Relaxed structures: Fm-3m LaS(100) on I41/amd Mo2N(100)

2 cells of LaS(100) on 1 of Mo2N(100), with [011] along [010]; the film is strained by +2.6% and −4.6% in the plane and +0.4% along its normal. The learned potential PET-MAD placed the film on the substrate, for up to three pairs of terminations. DFT then relaxed up to 6 Å on each side of the interface, with the rest of the substrate held and the rest of the film rigid, and the same atoms of each slab alone.

The interface (8 La, 24 Mo, 12 N and 8 S atoms), relaxed in r2SCAN+rVV10:
52
Lattice="4.2552 0 0 0 7.9133 0 0 0 35.84" pbc="T T F"
N 2.127 0.152 6.676
N 4.254 5.768 6.675
Mo 2.128 5.973 6.967
Mo 4.254 7.864 6.97
Mo 2.127 2.135 7.075
Mo 0.002 3.792 7.074
Mo 4.251 6.005 8.928
Mo 2.131 7.835 8.925
Mo 0.001 1.75 9.067
N 2.127 2.045 9.061
N 0 3.882 9.059
Mo 2.13 4.178 9.063
N 4.249 5.954 11.076
N 2.126 7.891 11.075
Mo 0.003 0.13 11.168
Mo 2.127 2.078 11.163
Mo 0.001 3.855 11.164
Mo 2.127 5.805 11.168
Mo 0.001 1.845 13.242
Mo 2.125 4.063 13.24
Mo 0.002 5.992 13.21
Mo 2.124 7.824 13.243
N 2.131 1.988 13.275
N 4.251 3.923 13.309
Mo 0.001 0.154 15.285
Mo 2.124 5.772 15.344
N 4.249 5.963 15.329
Mo 2.128 2.044 15.423
Mo 4.255 3.9 15.431
N 2.129 7.87 15.444
Mo 0.002 1.962 17.317
Mo 4.253 6.053 17.321
N 2.131 1.736 17.531
Mo 2.124 3.856 17.497
Mo 2.123 7.53 17.644
N 4.251 4.031 17.675
La 4.225 5.254 20.14
La 4.22 1.264 20.238
S 2.099 3.32 20.28
S 2.098 7.29 20.251
S 4.228 5.359 23.11
S 4.229 1.403 23.153
La 2.1 3.373 23.244
La 2.1 7.333 23.221
La 4.228 1.403 26.101
S 2.098 3.383 26.098
La 4.228 5.36 26.101
S 2.098 7.339 26.098
La 2.095 3.383 28.915
La 2.095 7.339 28.915
S 4.221 1.405 29.166
S 4.221 5.362 29.166

The strained slab of Fm-3m LaS(100) alone (8 La and 8 S atoms), relaxed in r2SCAN+rVV10:
16
Lattice="4.2552 0 0 0 7.9133 0 0 0 22.4" pbc="T T F"
S 2.093 3.358 6.693
S 2.093 7.315 6.693
La 4.22 1.38 6.962
La 4.22 5.337 6.962
La 2.095 3.357 9.749
La 2.095 7.313 9.749
S 4.223 1.378 9.758
S 4.223 5.335 9.758
La 4.226 1.376 12.662
S 2.096 3.355 12.658
La 4.226 5.332 12.662
S 2.096 7.311 12.658
La 2.092 3.355 15.476
La 2.092 7.312 15.476
S 4.219 1.377 15.727
S 4.219 5.334 15.727
